Relaxed structures: Pm-3m RuAl(110) on R3c Ag3AsSe3(11-20)

9 cells of RuAl(110) on 2 of Ag3AsSe3(11-20), with [1-1-2] along [1-10-1]; the film is strained by +2.6% and −1.9% in the plane and +0.0% along its normal. The learned potential PET-MAD placed the film on the substrate, for up to three pairs of terminations. DFT then relaxed up to 6 Å on each side of the interface, with the rest of the substrate held and the rest of the film rigid, and the same atoms of each slab alone.

The interface (48 Ag, 54 Al, 16 As, 54 Ru and 48 Se atoms), relaxed in r2SCAN+rVV10:
220
Lattice="7.1638 0 0 -0.1674 15.8674 0 0 0 48" pbc="T T F"
Se 2.589 0.184 7.139
Se 6.087 8.117 7.139
Se 4.014 4.01 7.712
Se 0.349 11.944 7.712
Ag 4.041 6.663 7.829
Ag 0.375 14.596 7.829
Ag 0.713 1.502 8.144
Ag 4.211 9.436 8.144
As 3.807 0.775 9.138
Se 1.609 6.748 9.068
As 0.142 8.708 9.138
Se 5.107 14.681 9.068
Ag 1.893 3.821 9.205
Ag 5.391 11.754 9.205
As 5.469 4.712 9.458
As 1.803 12.645 9.458
Se 6.845 2.76 10.032
Se 3.179 10.694 10.032
Ag 3.541 7.654 10.573
Ag -0.125 15.587 10.573
Se 2.557 0.07 11.155
Se 6.056 8.004 11.155
Se 3.93 4.34 11.304
Se 0.265 12.274 11.304
Ag 1.257 5.85 11.495
Ag 4.755 13.783 11.495
Ag 1.863 2.37 12.101
Ag 5.361 10.304 12.101
Ag 5.138 2.389 12.616
Ag 1.472 10.323 12.616
Ag 5.187 5.526 13.137
Ag 1.522 13.46 13.137
Se 6.269 0.176 13.206
Se 2.604 8.11 13.206
Se 0.558 4.274 13.393
Se 4.056 12.207 13.393
Ag 0.161 7.743 13.933
Ag 3.659 15.676 13.933
Se 3.593 2.936 14.934
Se -0.073 10.869 14.934
As 0.408 0.924 15.121
As 2.157 4.891 15.121
As 3.906 8.858 15.121
As 5.655 12.825 15.121
Se 5.342 6.902 15.308
Se 1.676 14.836 15.308
Ag 5.575 3.776 16.308
Ag 1.91 11.71 16.308
Se 5.973 0.307 16.848
Se 2.307 8.24 16.848
Se 0.855 4.143 17.035
Se 4.353 12.076 17.035
Ag 3.438 1.56 17.105
Ag 6.936 9.493 17.105
Ag 6.887 6.356 17.626
Ag 3.222 14.29 17.626
Ag 3.305 6.356 18.292
Ag 6.804 14.29 18.292
Ag 7.02 1.56 18.813
Ag 3.355 9.493 18.813
Se 4.437 4.143 18.883
Se 0.771 12.076 18.883
Se 2.391 0.307 19.07
Se 5.889 8.24 19.07
Ag 1.994 3.776 19.61
Ag 5.492 11.71 19.61
Se 1.76 6.902 20.61
Se 5.258 14.836 20.61
As 3.99 0.924 20.797
As 5.739 4.891 20.797
As 0.324 8.858 20.797
As 2.073 12.825 20.797
Se 0.011 2.936 20.985
Se 3.509 10.869 20.985
Ag 3.743 7.743 21.985
Ag 0.077 15.676 21.985
Se 4.14 4.274 22.525
Se 0.474 12.207 22.525
Se 2.688 0.176 22.712
Se 6.186 8.11 22.712
Ag 1.605 5.526 22.782
Ag 5.104 13.46 22.782
Ag 1.556 2.389 23.302
Ag 5.054 10.323 23.302
Ag 2.03 10.199 23.405
Ag 4.455 2.173 24.002
Ag 2.259 13.552 24
Ag 5.024 5.878 24.265
Se 6.058 0.245 24.49
Se 0.203 4.323 24.584
Se 2.489 7.942 24.613
Se 4.382 12.165 24.959
Ag 0.118 9.142 25.207
As 0.631 1.213 25.814
Ag 3.872 15.85 26.024
Se 3.529 3.856 26.054
Se 0.767 11.518 26.103
Se 5.67 7.403 26.204
Se 1.462 14.938 26.156
As 1.437 4.968 26.511
As 3.795 8.888 26.482
As 5.97 12.702 26.804
Ag 3.283 2.308 28.087
Ag 4.786 4.955 28.083
Ag 0.821 9.679 28.069
Ag 2.262 12.24 28.165
Ag 0.041 6.82 28.265
Se 0.294 3.459 28.373
Se 2.96 7.386 28.388
Se 5.127 10.838 28.381
Ag 2.614 15.199 28.426
Se 5.686 0.481 28.453
Ru 4.155 1.06 30.318
Ru 1.698 2.977 30.312
Ru 6.507 4.758 30.251
Ru 4.065 6.451 30.346
Ru 1.633 8.181 30.274
Ru 6.352 10.026 30.34
Ru 3.988 11.76 30.305
Ru 6.433 15.191 30.366
Al 1.734 0.376 30.528
Al 6.505 2.025 30.518
Al 4.105 3.78 30.452
Al 3.999 9.09 30.536
Al 1.606 10.874 30.463
Al 6.386 12.636 30.511
Ru 1.566 13.578 30.478
Al 4.01 14.321 30.519
Al 1.695 5.58 30.554
Al 6.382 7.422 30.569
Al 5.329 0.257 32.486
Ru 0.533 1.171 32.55
Al 2.925 2.043 32.506
Ru 5.296 2.919 32.499
Al 0.502 3.828 32.465
Ru 2.897 4.674 32.535
Al 5.267 5.556 32.516
Ru 0.462 6.46 32.544
Al 2.835 7.328 32.481
Al 0.436 9.091 32.512
Ru 2.798 9.982 32.524
Al 5.181 10.867 32.485
Ru 0.407 11.729 32.545
Al 2.779 12.619 32.536
Ru 2.782 15.274 32.55
Ru 5.206 8.23 32.567
Ru 5.176 13.492 32.561
Al 0.402 14.379 32.603
Al 1.743 0.282 34.637
Ru 4.12 1.168 34.607
Al 6.492 2.059 34.627
Ru 1.709 2.93 34.605
Al 4.095 3.806 34.627
Ru 6.468 4.688 34.609
Al 1.682 5.57 34.628
Ru 4.058 6.454 34.611
Al 6.434 7.337 34.64
Ru 1.65 8.213 34.612
Al 4.018 9.107 34.637
Ru 6.403 9.986 34.611
Al 1.619 10.855 34.635
Ru 4.001 11.739 34.618
Al 6.383 12.623 34.642
Ru 1.605 13.498 34.641
Al 3.976 14.391 34.639
Ru 6.349 15.281 34.627
Al 5.318 0.283 36.719
Ru 0.534 1.165 36.735
Al 2.911 2.046 36.719
Ru 5.291 2.928 36.735
Al 0.505 3.809 36.719
Ru 2.884 4.691 36.735
Al 5.262 5.572 36.719
Ru 0.478 6.455 36.735
Al 2.855 7.335 36.719
Ru 5.235 8.218 36.735
Al 0.449 9.099 36.719
Ru 2.829 9.981 36.735
Al 5.206 10.862 36.719
Ru 0.422 11.744 36.735
Al 2.8 12.625 36.719
Ru 5.179 13.507 36.735
Al 0.393 14.388 36.719
Ru 2.773 15.27 36.735
Al 1.735 0.281 38.833
Ru 4.114 1.163 38.801
Al 6.493 2.044 38.833
Ru 1.707 2.926 38.801
Al 4.086 3.808 38.833
Ru 6.465 4.689 38.801
Al 1.679 5.571 38.833
Ru 4.058 6.452 38.801
Al 6.437 7.333 38.833
Ru 1.652 8.215 38.801
Al 4.03 9.097 38.833
Ru 6.409 9.978 38.801
Al 1.624 10.86 38.833
Ru 4.002 11.741 38.801
Al 6.381 12.623 38.833
Ru 1.596 13.504 38.801
Al 3.974 14.386 38.833
Ru 6.353 15.267 38.801
Al 5.316 0.28 40.87
Ru 0.532 1.16 40.899
Al 2.91 2.043 40.87
Ru 5.289 2.923 40.899
Al 0.503 3.806 40.87
Ru 2.882 4.686 40.899
Al 5.261 5.569 40.87
Ru 0.476 6.45 40.899
Al 2.854 7.332 40.87
Ru 5.233 8.213 40.899
Al 0.448 9.095 40.87
Ru 2.827 9.976 40.899
Al 5.205 10.858 40.87
Ru 0.42 11.739 40.899
Al 2.798 12.621 40.87
Ru 5.178 13.502 40.899
Al 0.392 14.384 40.87
Ru 2.771 15.265 40.899

The strained slab of Pm-3m RuAl(110) alone (54 Al and 54 Ru atoms), relaxed in r2SCAN+rVV10:
108
Lattice="7.1638 0 0 -0.1674 15.8674 0 0 0 24" pbc="T T F"
Al 1.755 0.289 6.792
Ru 4.134 1.17 6.754
Al 6.512 2.054 6.793
Ru 1.727 2.933 6.754
Al 4.106 3.816 6.792
Ru 6.484 4.697 6.754
Al 1.699 5.578 6.793
Ru 4.078 6.46 6.754
Al 6.456 7.342 6.792
Ru 1.671 8.222 6.754
Al 4.049 9.105 6.793
Ru 6.428 9.986 6.754
Al 1.643 10.866 6.793
Ru 4.021 11.749 6.754
Al 6.4 12.632 6.792
Ru 1.616 13.511 6.754
Al 3.994 14.394 6.793
Ru 6.372 15.276 6.754
Al 5.336 0.289 8.84
Al 2.93 2.052 8.84
Al 0.523 3.815 8.84
Al 5.28 5.578 8.84
Al 2.874 7.341 8.84
Al 0.467 9.104 8.84
Al 5.225 10.867 8.84
Al 2.818 12.63 8.841
Al 0.412 14.393 8.84
Ru 0.551 1.17 8.869
Ru 5.308 2.933 8.869
Ru 2.902 4.696 8.869
Ru 0.495 6.46 8.869
Ru 5.253 8.223 8.869
Ru 2.846 9.986 8.869
Ru 0.439 11.749 8.868
Ru 5.197 13.511 8.869
Ru 2.79 15.275 8.869
Ru 4.133 1.171 10.937
Ru 1.727 2.934 10.937
Ru 6.484 4.697 10.937
Ru 4.078 6.46 10.937
Ru 1.671 8.224 10.937
Ru 6.428 9.987 10.937
Ru 4.022 11.75 10.937
Ru 1.615 13.513 10.937
Ru 6.373 15.275 10.937
Al 1.755 0.29 10.954
Al 6.512 2.053 10.954
Al 4.106 3.816 10.954
Al 1.699 5.579 10.954
Al 6.456 7.342 10.954
Al 4.05 9.105 10.954
Al 1.643 10.868 10.954
Al 6.401 12.631 10.954
Al 3.994 14.394 10.954
Al 5.337 0.29 13.04
Al 2.93 2.053 13.04
Al 0.523 3.816 13.04
Al 5.281 5.58 13.04
Al 2.874 7.342 13.04
Al 0.468 9.106 13.04
Al 5.225 10.869 13.04
Al 2.818 12.632 13.04
Al 0.412 14.395 13.04
Ru 0.552 1.172 13.055
Ru 5.31 2.935 13.055
Ru 2.903 4.698 13.055
Ru 0.497 6.462 13.055
Ru 5.254 8.225 13.055
Ru 2.847 9.988 13.055
Ru 0.441 11.751 13.055
Ru 5.198 13.514 13.055
Ru 2.792 15.277 13.055
Ru 4.133 1.17 15.121
Ru 1.726 2.933 15.121
Ru 6.483 4.696 15.121
Ru 4.077 6.459 15.121
Ru 1.67 8.222 15.121
Ru 6.428 9.985 15.121
Ru 4.021 11.748 15.121
Ru 1.615 13.511 15.121
Ru 6.372 15.274 15.121
Al 1.754 0.288 15.153
Al 6.511 2.051 15.153
Al 4.105 3.814 15.153
Al 1.698 5.577 15.153
Al 6.456 7.34 15.153
Al 4.049 9.104 15.153
Al 1.643 10.867 15.153
Al 6.4 12.63 15.153
Al 3.993 14.393 15.153
Al 5.335 0.287 17.19
Ru 0.551 1.167 17.219
Al 2.929 2.05 17.19
Ru 5.308 2.93 17.219
Al 0.522 3.813 17.19
Ru 2.901 4.693 17.219
Al 5.279 5.576 17.19
Ru 0.495 6.457 17.219
Al 2.873 7.339 17.19
Ru 5.252 8.22 17.219
Al 0.466 9.102 17.19
Ru 2.846 9.983 17.219
Al 5.223 10.865 17.19
Ru 0.439 11.746 17.219
Al 2.817 12.628 17.19
Ru 5.196 13.509 17.219
Al 0.411 14.391 17.19
Ru 2.79 15.272 17.219
